Relaxed point defects in HfZrO4 (P21)

Each is one defect in a periodic cell, named by the atoms that it adds and removes. Nearby atoms may have rearranged, and its site needn't be the most stable one. Unless it was free, the lattice is the bulk crystal's, which may come from another functional.

Zr in place of one O atom (Hf16O63Zr17, charge -2), loosely relaxed in r2SCAN:
96
Lattice="-0.0045 0 10.5335 10.1007 0 5.266 -0.0022 10.1568 5.2668" pbc="T T T"
O 2.15 0.63 1.926
Zr 1.13 2.531 2.233
Zr 3.855 0.022 2.832
O 2.902 3.258 3.422
O 0.061 1.24 3.748
O 5.268 1.275 3.888
O 0.217 6.348 3.93
O 7.883 0.73 4.523
O 2.805 0.859 4.597
Zr 1.27 2.592 4.98
Hf 4.036 2.608 5.127
Hf 1.159 5.297 5.483
O 7.252 3.225 5.91
O 2.185 8.361 5.964
O 2.608 3.717 6.239
O 9.867 1.235 6.363
O 4.865 6.335 6.435
O 4.84 1.271 6.496
O 5.029 3.833 6.702
O 2.181 0.696 7.175
O 7.187 0.695 7.158
O 7.259 5.772 7.183
O 2.153 5.987 7.235
Zr 1.253 2.535 7.777
Zr 6.237 2.518 7.75
Zr 6.279 7.522 7.765
Zr 1.14 7.698 7.756
Zr 3.781 5.018 7.977
Zr 3.858 0.007 8.08
Zr 9.054 4.877 8.245
O 7.955 3.143 8.579
O 7.917 8.42 8.595
O 2.965 3.224 8.68
O 2.806 8.441 8.693
O 0.181 1.258 9.094
O 5.127 6.339 9.079
O 0.175 6.352 9.114
O 5.226 1.264 9.17
O 0.215 3.83 9.289
O 5.285 3.817 9.346
O 0.124 8.853 9.343
O 5.22 8.878 9.358
O 7.791 0.624 9.775
O 2.84 0.77 9.846
O 2.816 5.836 9.804
O 7.751 5.997 9.789
Hf 3.861 7.595 10.342
Hf 8.87 7.648 10.337
Hf 8.657 2.451 10.381
Hf 3.921 2.569 10.39
Hf 1.142 5.114 10.685
Hf 6.18 5.145 10.69
Hf 1.156 10.011 10.701
Hf 6.215 10.156 10.7
O 2.251 3.37 11.197
O 7.239 8.393 11.245
O 7.169 3.402 11.28
O 2.214 8.325 11.274
O 9.95 1.265 11.63
O 4.831 6.369 11.726
O 4.844 1.273 11.785
O 9.786 6.406 11.786
O 10.083 3.794 11.883
O 9.901 8.905 11.92
O 4.822 3.825 11.953
O 4.858 8.896 11.951
O 7.265 0.817 12.367
O 2.164 5.804 12.45
O 7.181 5.793 12.466
Zr 6.211 2.591 13.006
Zr 1.16 7.599 13.023
Zr 6.214 7.616 13.013
Zr 8.915 0.045 13.307
Zr 8.943 5.07 13.273
Zr 8.871 10.142 13.305
Zr 3.826 5.09 13.367
O 7.987 3.218 13.803
O 7.921 8.27 13.872
O 2.868 8.369 13.894
O 5.239 6.361 14.396
O 5.311 3.852 14.58
O 0.173 8.888 14.589
O 5.224 8.887 14.62
O 7.942 5.777 15.068
O 2.852 5.917 15.061
Hf 8.924 2.553 15.579
Hf 3.872 7.622 15.644
Hf 8.896 7.562 15.647
Hf 1.17 10.142 15.942
Hf 6.297 5.09 16.015
Hf 6.168 10.118 16.01
O 7.225 8.332 16.503
O 9.953 6.381 16.998
O 9.845 3.813 17.072
O 9.906 8.884 17.219
O 4.856 8.87 17.26

Zr in place of one O atom (Hf16O63Zr17, charge -4), loosely relaxed in r2SCAN:
96
Lattice="-0.0045 0 10.5335 10.1007 0 5.266 -0.0022 10.1568 5.2668" pbc="T T T"
O 2.092 0.507 1.979
Zr 1.157 2.43 2.039
Zr 3.847 0.018 2.868
O 3.048 3.15 3.264
O 0.062 1.291 3.871
O 5.277 1.265 3.927
O 0.237 6.402 3.922
O 7.851 0.724 4.564
O 2.816 0.888 4.616
Zr 1.353 2.842 4.658
Hf 4.072 2.594 5.128
Hf 1.092 0.071 5.525
Hf 1.192 5.405 5.482
O 7.269 3.21 5.924
O 2.171 8.332 5.938
O 2.632 3.718 6.15
O 9.701 1.169 6.442
O 4.861 6.318 6.429
O 4.812 1.261 6.528
O 5.054 3.821 6.71
O 7.137 0.649 7.214
O 7.267 5.78 7.174
O 2.107 0.582 7.287
O 2.151 5.975 7.279
Zr 1.245 2.458 7.647
Zr 6.261 7.515 7.748
Zr 6.268 2.508 7.76
Zr 1.15 7.731 7.769
Zr 3.792 5.008 7.974
Zr 3.864 -0.001 8.118
Zr 8.888 0.01 8.096
Zr 9.151 4.857 8.219
O 2.97 3.191 8.611
O 7.979 3.163 8.592
O 7.892 8.357 8.615
O 2.855 8.396 8.659
O 5.16 6.33 9.082
O 0.178 6.392 9.124
O 0.178 1.277 9.154
O 5.227 1.275 9.19
O 0.233 3.863 9.22
O 5.293 3.816 9.336
O 0.159 8.915 9.349
O 5.204 8.877 9.382
O 7.771 0.674 9.825
O 2.833 5.846 9.789
O 7.822 5.917 9.809
O 2.85 0.765 9.886
Hf 8.875 7.635 10.339
Hf 8.758 2.493 10.406
Hf 3.924 2.582 10.361
Hf 3.829 7.601 10.368
Hf 1.143 5.139 10.649
Hf 1.135 0.01 10.696
Hf 6.202 5.134 10.69
Hf 6.202 10.138 10.733
O 2.327 3.497 11.167
O 2.198 8.409 11.233
O 7.222 8.352 11.241
O 7.192 3.352 11.269
O 4.853 6.367 11.71
O 9.653 1.171 11.837
O 4.78 1.287 11.798
O 10.086 3.757 11.772
O 9.747 6.396 11.815
O 4.879 3.838 11.93
O 9.88 8.887 11.921
O 4.853 8.881 11.98
O 2.208 5.929 12.389
O 7.108 0.707 12.478
O 7.18 5.767 12.472
Zr 6.2 2.57 13.01
Zr 6.218 7.594 13.023
Zr 1.169 7.667 12.969
Zr 3.776 5.057 13.332
Zr 8.961 5.061 13.278
Zr 8.868 0.03 13.371
O 7.989 3.198 13.798
O 7.928 8.283 13.884
O 2.88 8.359 13.901
O 5.247 6.349 14.388
O 5.342 3.844 14.584
O 0.15 8.911 14.585
O 5.231 8.892 14.627
O 7.96 5.779 15.06
O 2.893 5.922 15.058
Hf 8.961 2.55 15.562
Hf 3.879 7.629 15.639
Hf 8.928 7.608 15.651
Hf 6.322 5.082 16.016
Hf 6.158 10.134 16.038
O 7.214 8.323 16.491
O 9.841 3.824 16.994
O 9.96 6.381 16.999
O 9.861 8.871 17.209
O 4.839 8.863 17.26

Zr in place of one O atom (Hf16O63Zr17, charge +3, atomic moments summing to 0.7 μB), loosely relaxed in r2SCAN:
96
Lattice="-0.0045 0 10.5335 10.1007 0 5.266 -0.0022 10.1568 5.2668" pbc="T T T"
O 0.549 1.175 1.049
Zr 1.194 2.718 2.483
O 2.903 3.339 3.393
O 0.069 1.255 3.661
O 0.125 6.293 3.874
O 5.314 1.318 3.973
O 0.165 3.791 4.061
O 2.709 0.74 4.389
O 7.982 0.68 4.617
Hf 3.876 2.56 5.102
Hf 1.15 5.063 5.395
Hf 6.264 0.021 5.489
O 2.193 3.291 5.946
O 7.251 3.265 5.936
O 2.299 8.721 6.158
O 4.838 6.355 6.446
O 4.847 1.273 6.484
O 4.837 3.815 6.636
O 7.28 0.842 7.144
O 2.22 5.804 7.061
O 2.224 0.787 7.182
O 7.171 5.741 7.193
Zr 1.183 2.588 7.714
Zr 6.232 2.616 7.709
Zr 6.267 7.548 7.748
Zr 1.15 7.412 7.793
Zr 1.439 10.045 7.878
Zr 3.873 5.102 8.046
Zr 3.948 0.074 8.076
Zr 8.88 5.054 8.068
Zr 4.213 10.129 8.125
O 2.865 3.349 8.625
O 7.904 3.269 8.644
O 2.875 8.453 8.638
O 7.872 8.313 8.672
O 0.132 1.213 8.965
O 5.305 1.298 9.144
O 5.182 6.363 9.142
O 0.09 6.286 9.156
O 0.203 3.756 9.329
O 5.245 3.854 9.307
O 0.246 8.895 9.391
O 5.296 8.879 9.407
O 2.728 5.956 9.737
O 2.902 0.93 9.776
O 7.849 5.848 9.828
O 7.873 0.704 9.877
Hf 8.904 2.509 10.344
Hf 3.898 2.626 10.357
Hf 3.849 7.633 10.361
Hf 8.873 7.588 10.412
Hf 6.198 0.001 10.722
Hf 1.16 5.057 10.682
Hf 6.207 5.087 10.699
Hf 1.199 10.106 10.903
O 7.264 3.284 11.26
O 2.279 3.398 11.281
O 2.257 8.38 11.371
O 7.295 8.427 11.364
O 9.894 1.233 11.673
O 9.896 6.302 11.737
O 4.826 6.367 11.725
O 4.793 1.288 11.77
O 4.888 3.841 11.933
O 9.902 3.788 11.925
O 4.883 8.898 11.992
O 9.934 8.853 12.024
O 2.147 5.793 12.427
O 7.113 0.718 12.5
O 7.179 5.787 12.462
Zr 6.227 2.598 13
Zr 6.173 7.58 13.022
Zr 1.171 7.534 13.051
Zr 8.863 5.029 13.33
Zr 3.854 5.101 13.323
Zr 8.693 10.011 13.388
O 7.952 3.207 13.921
O 7.874 8.274 13.985
O 2.641 8.634 14.095
O 5.158 6.375 14.409
O 0.057 8.772 14.545
O 5.229 3.834 14.581
O 5.169 8.896 14.636
O 2.73 6.016 15.017
O 7.855 5.815 15.103
Hf 1.294 10.03 15.437
Hf 8.945 2.482 15.603
Hf 8.917 7.572 15.686
Hf 3.834 7.657 15.691
Hf 6.203 5.069 15.95
O 7.309 8.394 16.568
O 9.887 6.298 17.019
O 9.835 3.735 17.162
O 4.952 8.85 17.229
O 9.944 8.833 17.249
Zr 8.809 10.103 18.545

Zr in place of one O atom (Hf16O63Zr17, charge +1, atomic moments summing to 0.6 μB), loosely relaxed in r2SCAN:
96
Lattice="-0.0045 0 10.5335 10.1007 0 5.266 -0.0022 10.1568 5.2668" pbc="T T T"
O 0.124 1.239 1.18
Zr 1.193 2.735 2.482
Zr 4.162 0.011 2.805
O 2.904 3.349 3.384
O 0.18 1.272 3.854
O 5.33 1.326 3.944
O 0.156 6.324 3.866
O 0.154 3.817 4.075
O 2.797 0.759 4.43
O 2.793 5.922 4.531
O 7.968 0.682 4.609
Hf 3.876 2.545 5.086
Hf 1.168 5.057 5.406
Hf 1.169 0 5.535
Hf 6.253 0.02 5.475
O 2.188 3.262 5.944
O 7.253 3.272 5.95
O 2.265 8.484 6.097
O 4.831 1.269 6.471
O 4.836 6.346 6.461
O 4.853 3.807 6.658
O 7.237 0.806 7.148
O 2.189 5.722 7.124
O 2.189 0.765 7.18
O 7.179 5.766 7.194
Zr 1.182 2.571 7.731
Zr 6.235 2.58 7.721
Zr 6.252 7.584 7.739
Zr 1.156 7.417 7.762
Zr 1.426 10.071 7.888
Zr 3.899 0.049 8.065
Zr 3.881 5.08 8.067
Zr 8.885 5.09 8.075
O 2.884 3.289 8.627
O 7.915 3.272 8.633
O 7.909 8.303 8.63
O 2.871 8.413 8.638
O 0.155 1.245 9.047
O 5.26 1.288 9.129
O 5.201 6.359 9.137
O 0.099 6.281 9.154
O 0.201 3.768 9.349
O 5.238 3.835 9.337
O 0.182 8.862 9.377
O 5.29 8.885 9.371
O 2.879 0.844 9.823
O 7.863 5.84 9.837
O 2.761 5.916 9.766
O 7.885 0.746 9.85
Hf 3.847 7.649 10.347
Hf 8.916 2.527 10.363
Hf 3.874 2.58 10.381
Hf 8.903 7.604 10.387
Hf 6.224 0.002 10.691
Hf 1.143 5.088 10.693
Hf 6.202 5.093 10.705
O 7.269 3.304 11.261
O 2.232 3.375 11.26
O 2.224 8.394 11.304
O 7.277 8.394 11.303
O 4.873 1.295 11.736
O 9.876 1.261 11.734
O 9.894 6.3 11.726
O 4.829 6.368 11.721
O 4.874 3.832 11.942
O 9.913 3.793 11.94
O 9.957 8.848 11.938
O 4.869 8.899 11.963
O 2.147 5.813 12.437
O 7.161 0.714 12.481
O 7.18 5.781 12.468
Zr 6.246 2.593 13
Zr 1.168 7.6 13.016
Zr 6.195 7.611 13.01
Zr 8.863 5.024 13.339
Zr 3.861 5.116 13.329
Zr 8.813 10.082 13.356
O 7.957 3.207 13.915
O 7.887 8.307 13.929
O 2.749 8.502 14.007
O 5.192 6.373 14.399
O 5.238 3.837 14.588
O 0.108 8.816 14.553
O 5.208 8.901 14.605
O 7.854 5.816 15.101
Hf 8.961 2.483 15.664
Hf 3.855 7.646 15.661
Hf 8.902 7.594 15.653
Hf 1.219 10.078 15.659
Hf 6.204 5.068 15.964
O 7.278 8.38 16.53
O 9.884 6.347 17.012
O 9.841 3.819 17.17
O 4.927 8.862 17.19
O 9.921 8.874 17.223
Zr 8.857 10.142 18.57

Zr in place of one O atom (Hf16O63Zr17, charge +5, atomic moments summing to 0.8 μB), loosely relaxed in r2SCAN:
96
Lattice="-0.0045 0 10.5335 10.1007 0 5.266 -0.0022 10.1568 5.2668" pbc="T T T"
O 2.232 0.706 1.784
Zr 1.238 2.476 2.148
Zr 3.899 0.035 2.796
O 2.618 3.213 3.594
O 0.055 1.407 3.703
O 5.229 1.309 3.865
O 0.163 6.259 3.927
O 2.847 0.843 4.541
Hf 4.117 2.606 5.14
Zr 1.285 2.151 5.2
Hf 1.274 5.236 5.473
O 7.247 3.303 5.976
O 2.222 8.349 6.068
O 2.355 3.539 6.225
O 9.929 1.202 6.375
O 4.877 1.275 6.467
O 4.875 6.364 6.478
O 4.936 3.831 6.678
O 2.162 0.76 6.969
O 7.23 0.748 7.117
O 7.234 5.805 7.201
O 2.212 5.937 7.208
Zr 6.241 2.542 7.743
Zr 1.14 7.614 7.765
Zr 6.232 7.61 7.758
Zr 3.862 0.001 8.039
Zr 8.87 5.049 8.122
Zr 3.861 5.094 8.063
Zr 1.419 2.277 8.228
O 7.923 3.242 8.646
O 7.913 8.372 8.65
O 3.04 3.329 8.686
O 2.679 8.56 8.911
O 5.18 1.265 9.143
O 5.22 6.355 9.142
O 0.081 1.108 9.179
O 0.177 6.363 9.216
O 0.211 3.771 9.299
O 0.106 8.889 9.284
O 5.217 8.9 9.293
O 5.339 3.824 9.37
O 2.623 0.99 9.619
O 7.803 0.643 9.708
O 2.845 5.843 9.82
O 7.83 5.87 9.812
O 10.08 3.802 9.982
Hf 8.528 2.364 10.422
Hf 3.99 2.591 10.379
Hf 3.982 7.535 10.37
Hf 8.87 7.554 10.408
Hf 1.532 9.538 10.518
Hf 1.155 5.144 10.724
Hf 6.208 5.137 10.739
Hf 6.229 10.132 10.699
O 2.247 3.332 11.171
O 7.228 8.377 11.247
O 7.227 3.457 11.343
O 2.338 8.029 11.457
O 4.891 1.256 11.755
O 9.876 6.195 11.825
O 4.823 6.331 11.794
O 9.93 2.011 11.944
O 9.899 8.807 11.922
O 4.842 8.895 11.928
O 4.82 3.787 11.987
O 7.396 0.94 12.234
O 2.086 5.668 12.527
O 7.202 5.854 12.479
Zr 6.245 2.579 13.024
Zr 6.221 7.645 13.04
Zr 1.15 7.554 13.126
Zr 3.842 5.111 13.335
Zr 8.886 10.142 13.251
Zr 8.817 5.163 13.486
O 7.919 3.349 13.915
O 7.915 8.311 13.899
O 2.784 8.508 14.012
O 5.209 6.372 14.419
O 5.231 3.863 14.578
O 0.133 8.777 14.62
O 5.207 8.91 14.596
O 7.791 0.802 14.988
O 2.828 5.956 15.039
O 7.883 5.894 15.133
Hf 8.854 2.513 15.619
Hf 3.89 7.643 15.65
Hf 8.901 7.671 15.682
Hf 1.158 10.026 15.923
Hf 6.222 5.119 16.008
Hf 6.167 10.118 15.974
O 7.275 8.446 16.592
O 9.87 6.405 17.069
O 9.906 3.8 17.218
O 4.846 8.885 17.228
O 10.044 9.01 17.164
Zr 8.857 10.103 18.586

Zr in place of one O atom (Hf16O63Zr17, charge -1, atomic moments summing to 0.7 μB), loosely relaxed in r2SCAN:
96
Lattice="-0.0045 0 10.5335 10.1007 0 5.266 -0.0022 10.1568 5.2668" pbc="T T T"
O 2.155 0.657 1.903
Zr 1.13 2.522 2.253
Zr 3.849 0.035 2.834
O 2.87 3.274 3.439
O 0.061 1.237 3.744
O 5.261 1.28 3.882
O 0.203 6.33 3.93
O 7.878 0.732 4.513
O 2.793 0.873 4.588
Zr 1.252 2.586 5.004
Hf 4.034 2.611 5.128
Hf 1.2 5.314 5.506
O 7.259 3.236 5.922
O 2.189 8.363 5.968
O 2.605 3.718 6.24
O 9.875 1.232 6.358
O 4.861 6.339 6.437
O 4.848 1.275 6.488
O 5.027 3.832 6.705
O 2.185 0.712 7.165
O 7.194 0.707 7.152
O 7.247 5.782 7.182
O 2.171 5.994 7.243
Zr 6.239 2.523 7.743
Zr 1.248 2.541 7.785
Zr 6.257 7.548 7.757
Zr 1.143 7.701 7.765
Zr 3.795 5.021 7.991
Zr 3.859 0.013 8.071
Zr 9.006 4.941 8.194
O 7.944 3.167 8.606
O 7.911 8.401 8.6
O 2.951 3.236 8.687
O 2.8 8.459 8.703
O 0.175 1.253 9.085
O 5.147 6.345 9.087
O 0.179 6.35 9.121
O 5.23 1.27 9.162
O 0.204 3.827 9.302
O 5.274 3.818 9.348
O 0.121 8.855 9.342
O 5.217 8.887 9.348
O 7.796 0.591 9.762
O 2.841 0.773 9.835
O 2.823 5.838 9.809
O 7.786 5.951 9.804
Hf 3.868 7.596 10.346
Hf 8.876 7.641 10.345
Hf 8.628 2.373 10.375
Hf 3.915 2.567 10.39
Hf 1.151 5.109 10.687
Hf 6.183 5.135 10.694
Hf 1.162 9.997 10.702
Hf 6.217 10.153 10.697
O 2.249 3.362 11.21
O 7.24 8.389 11.242
O 7.183 3.395 11.27
O 2.216 8.315 11.284
O 9.947 1.259 11.625
O 4.83 6.365 11.73
O 4.847 1.273 11.781
O 9.807 6.406 11.789
O 10.091 3.819 11.865
O 4.859 8.895 11.945
O 9.907 8.901 11.914
O 4.829 3.819 11.959
O 7.281 0.828 12.346
O 2.155 5.792 12.456
O 7.184 5.788 12.466
Zr 6.219 2.588 13.005
Zr 1.169 7.592 13.031
Zr 6.214 7.612 13.01
Zr 8.915 0.03 13.307
Zr 8.944 5.073 13.278
Zr 8.875 10.128 13.286
Zr 3.832 5.09 13.36
O 7.983 3.226 13.806
O 7.925 8.259 13.864
O 2.864 8.375 13.896
O 5.238 6.36 14.398
O 5.305 3.849 14.58
O 0.171 8.878 14.589
O 5.226 8.889 14.612
O 7.938 5.777 15.072
O 2.854 5.927 15.057
Hf 8.92 2.546 15.579
Hf 3.876 7.632 15.642
Hf 8.891 7.563 15.644
Hf 1.175 10.138 15.931
Hf 6.287 5.096 16.005
Hf 6.154 10.116 16.005
O 7.224 8.338 16.504
O 9.937 6.365 17.009
O 9.859 3.798 17.102
O 9.913 8.873 17.222
O 4.851 8.879 17.254

Zr in place of one O atom (Hf16O63Zr17, charge -3, atomic moments summing to 0.7 μB), loosely relaxed in r2SCAN:
96
Lattice="-0.0045 0 10.5335 10.1007 0 5.266 -0.0022 10.1568 5.2668" pbc="T T T"
O 2.096 0.538 1.954
Zr 1.156 2.439 2.102
Zr 3.844 0.032 2.866
O 3.007 3.196 3.281
O 0.076 1.285 3.859
O 5.27 1.275 3.92
O 0.219 6.392 3.926
O 7.854 0.727 4.557
O 2.805 0.907 4.61
Zr 1.34 2.834 4.708
Hf 4.069 2.605 5.127
Hf 1.094 0.059 5.527
Hf 1.217 5.419 5.497
O 7.273 3.219 5.925
O 2.17 8.327 5.937
O 2.635 3.724 6.171
O 9.728 1.175 6.429
O 4.86 6.324 6.431
O 4.821 1.264 6.518
O -0.003 3.776 6.477
O 5.055 3.822 6.708
O 7.148 0.661 7.205
O 7.266 5.782 7.18
O 2.112 0.587 7.276
O 2.157 5.975 7.291
Zr 1.238 2.457 7.651
Zr 6.245 7.538 7.742
Zr 6.27 2.512 7.757
Zr 1.148 7.73 7.774
Zr 3.798 5.005 7.982
Zr 3.862 0.002 8.106
Zr 8.895 0.007 8.082
Zr 9.092 4.921 8.187
O 2.954 3.196 8.619
O 7.968 3.185 8.597
O 7.889 8.343 8.618
O 2.849 8.413 8.665
O 0.177 1.272 9.149
O 5.174 6.336 9.09
O 0.183 6.388 9.133
O 5.228 1.276 9.182
O 0.222 3.853 9.23
O 5.282 3.817 9.335
O 0.159 8.915 9.352
O 5.201 8.891 9.369
O 7.776 0.675 9.816
O 2.84 5.84 9.805
O 7.843 5.888 9.818
O 2.851 0.758 9.876
Hf 8.876 7.631 10.349
Hf 8.761 2.468 10.383
Hf 3.918 2.576 10.358
Hf 3.837 7.604 10.364
Hf 1.152 5.122 10.657
Hf 6.204 5.124 10.69
Hf 6.206 10.142 10.727
O 2.307 3.453 11.17
O 2.197 8.385 11.243
O 7.22 8.352 11.237
O 7.199 3.341 11.262
O 4.849 6.365 11.718
O 9.648 1.165 11.826
O 4.779 1.285 11.794
O 9.756 6.398 11.823
O 4.876 3.834 11.928
O 9.884 8.888 11.917
O 4.854 8.882 11.97
O 2.188 5.871 12.415
O 7.11 0.707 12.471
O 7.18 5.765 12.47
Zr 6.21 2.568 13.003
Zr 1.175 7.647 12.979
Zr 6.227 7.603 13.019
Zr 3.821 5.078 13.325
Zr 8.958 5.064 13.282
Zr 8.87 0.019 13.363
O 7.987 3.201 13.799
O 7.936 8.282 13.883
O 2.879 8.353 13.898
O 5.254 6.357 14.391
O 5.338 3.853 14.579
O 0.15 8.9 14.583
O 5.231 8.895 14.618
O 2.893 5.92 15.047
O 7.959 5.777 15.061
Hf 8.953 2.547 15.563
Hf 3.882 7.634 15.638
Hf 8.924 7.602 15.652
Hf 1.137 10.154 15.949
Hf 6.315 5.089 16.012
Hf 6.155 10.135 16.029
O 7.213 8.326 16.489
O 9.862 3.799 17.027
O 9.941 6.357 17.012
O 9.87 8.857 17.211
O 4.833 8.871 17.252

One O vacancy (Hf32O127Zr32, charge +2), relaxed in r2SCAN:
191
Lattice="10.1029 -10.1568 -0.0008 -10.1029 -10.1568 0.0008 -10.0984 0 -10.5327" pbc="T T T"
Hf -13.969 -15.243 -10.38
Hf -8.921 -15.226 -10.366
Hf -8.916 -10.153 -10.364
Hf -3.861 -10.156 -10.364
Hf -13.982 -5.079 -10.355
Hf -8.925 -5.079 -10.373
Hf -13.965 -10.156 -10.349
O -7.898 -17.044 -9.764
O -2.848 -11.957 -9.824
O -12.919 -11.947 -9.839
O -7.882 -11.948 -9.828
O -12.953 -6.892 -9.825
O -7.876 -6.852 -9.828
O -2.829 -6.883 -9.845
O -7.808 -1.594 -9.722
O -9.945 -19.051 -9.306
O -10.288 -13.954 -9.333
O -5.244 -13.956 -9.325
O -10.289 -8.88 -9.338
O -5.212 -8.885 -9.332
O -10.275 -3.794 -9.334
O -5.229 -3.817 -9.345
O -0.17 -11.418 -9.173
O -15.45 -8.915 -9.245
O -10.322 -16.484 -9.119
O -5.221 -16.502 -9.122
O -15.267 -11.462 -9.11
O -10.263 -11.414 -9.129
O -5.207 -11.415 -9.119
O -10.273 -6.338 -9.127
O -5.212 -6.347 -9.131
O -12.989 -14.539 -8.626
O -7.957 -14.543 -8.597
O -2.88 -14.525 -8.612
O -13.021 -9.448 -8.597
O -7.921 -9.434 -8.623
O -2.798 -9.398 -8.644
O -7.914 -4.314 -8.633
Zr -13.911 -12.733 -8.074
Zr -8.906 -12.677 -8.062
Zr -3.859 -12.689 -8.054
Zr -13.955 -7.595 -8.056
Zr -8.905 -7.604 -8.067
Zr -3.847 -7.598 -8.067
Zr -8.911 -2.529 -8.06
Zr -8.992 -17.595 -7.988
Zr -11.298 -15.183 -7.715
Zr -6.227 -15.209 -7.734
Zr -1.159 -10.161 -7.731
Zr -11.27 -10.14 -7.737
Zr -6.221 -10.143 -7.731
Zr -11.274 -5.064 -7.73
Zr -6.223 -5.07 -7.742
Zr -16.134 -10.249 -7.639
O -7.212 -17.046 -7.191
O -12.234 -11.989 -7.194
O -7.194 -11.983 -7.186
O -2.136 -11.971 -7.191
O -12.259 -6.901 -7.18
O -7.203 -6.896 -7.184
O -2.146 -6.888 -7.177
O -7.186 -1.813 -7.17
O -4.857 -13.964 -6.665
O -9.913 -13.944 -6.661
O -9.907 -8.875 -6.68
O -4.845 -8.883 -6.671
O 0.194 -8.854 -6.7
O -9.912 -3.794 -6.669
O -4.869 -3.8 -6.674
O -14.917 -8.893 -6.61
O -9.916 -16.462 -6.459
O -4.862 -16.503 -6.463
O -14.919 -11.422 -6.456
O -9.89 -11.406 -6.467
O -4.841 -11.42 -6.452
O 0.222 -11.411 -6.485
O -9.901 -6.335 -6.461
O -4.847 -6.339 -6.465
O 2.781 -9.383 -6.211
O -7.243 -14.481 -5.967
O -2.195 -14.48 -5.966
O -12.276 -9.42 -5.958
O -7.237 -9.408 -5.961
O -2.183 -9.42 -5.965
O -7.255 -4.332 -5.971
O -2.213 -4.309 -5.973
Hf -6.219 -17.76 -5.446
Hf -11.259 -12.677 -5.433
Hf -6.21 -12.688 -5.433
Hf -1.165 -12.691 -5.432
Hf -11.261 -7.61 -5.435
Hf -6.212 -7.612 -5.434
Hf -1.192 -7.618 -5.422
Hf -6.231 -2.568 -5.416
Hf -8.911 -15.211 -5.084
Hf -3.868 -15.227 -5.095
Hf -13.94 -10.136 -5.055
Hf -8.911 -10.149 -5.097
Hf -3.87 -10.15 -5.086
Hf 1.181 -10.147 -5.107
Hf -8.926 -5.077 -5.09
Hf -3.876 -5.079 -5.091
O -2.841 -17.031 -4.557
O -7.883 -11.952 -4.552
O -2.843 -11.953 -4.563
O 2.218 -11.929 -4.571
O -7.888 -6.873 -4.553
O -2.848 -6.875 -4.554
O 2.207 -6.871 -4.584
O -2.826 -1.773 -4.552
O -5.236 -13.953 -4.063
O -0.19 -13.957 -4.064
O -10.285 -8.884 -4.082
O -5.242 -8.878 -4.051
O -0.181 -8.883 -4.082
O 4.842 -8.877 -4.069
O -5.242 -3.812 -4.063
O -0.189 -3.803 -4.07
O -5.238 -16.492 -3.871
O -0.173 -16.5 -3.854
O -10.269 -11.426 -3.872
O -0.164 -11.412 -3.88
O 4.884 -11.423 -3.868
O -5.228 -6.344 -3.853
O -0.169 -6.345 -3.866
O -5.229 -11.412 -3.832
O 2.206 -9.423 -3.421
O -2.901 -19.58 -3.327
O -7.932 -14.521 -3.348
O -2.891 -14.538 -3.337
O 2.171 -14.515 -3.347
O -7.934 -9.45 -3.314
O -2.889 -9.442 -3.336
O -2.888 -4.37 -3.345
Zr -3.875 -17.738 -2.798
Zr -8.911 -12.704 -2.816
Zr -3.854 -12.688 -2.793
Zr 1.191 -12.683 -2.8
Zr -8.91 -7.605 -2.801
Zr -3.872 -7.609 -2.782
Zr 1.195 -7.607 -2.805
Zr -3.872 -2.539 -2.797
Zr -6.226 -15.218 -2.462
Zr -1.179 -15.229 -2.46
Zr -11.308 -10.164 -2.511
Zr -1.178 -10.15 -2.471
Zr 3.884 -10.146 -2.468
Zr -6.232 -5.072 -2.458
Zr -1.182 -5.081 -2.474
Zr -6.224 -10.142 -2.445
O -2.145 -17.083 -1.895
O -2.144 -11.987 -1.929
O 2.902 -11.983 -1.926
O -7.261 -11.928 -1.852
O -7.215 -6.904 -1.888
O -2.156 -6.914 -1.919
O 2.897 -6.893 -1.92
O -2.175 -1.834 -1.922
O -9.941 -8.912 -1.453
O -4.874 -13.951 -1.4
O 0.195 -13.973 -1.405
O -4.883 -8.88 -1.354
O 0.19 -8.89 -1.419
O 5.258 -8.881 -1.403
O -4.871 -3.805 -1.397
O 0.175 -3.819 -1.412
O -9.944 -11.471 -1.252
O -4.856 -16.494 -1.207
O 0.204 -16.523 -1.178
O -4.864 -11.421 -1.176
O 0.21 -11.424 -1.206
O 5.252 -11.415 -1.196
O 0.201 -6.352 -1.201
O -4.854 -6.34 -1.192
O -2.198 -14.486 -0.705
O 2.852 -14.493 -0.688
O -2.2 -9.421 -0.695
O 2.852 -9.403 -0.723
O 7.96 -9.448 -0.671
O -2.206 -4.351 -0.697
O 2.832 -4.282 -0.707
O -7.285 -9.377 -0.593
Hf -1.164 -17.797 -0.174
Hf -1.154 -12.691 -0.177
Hf 3.886 -12.687 -0.168
Hf -1.169 -7.618 -0.173
Hf 3.885 -7.62 -0.167
Hf -1.213 -2.573 -0.173
Hf -6.211 -12.686 -0.148
Hf -6.232 -7.592 -0.142
Hf -8.992 -10.243 -0.01
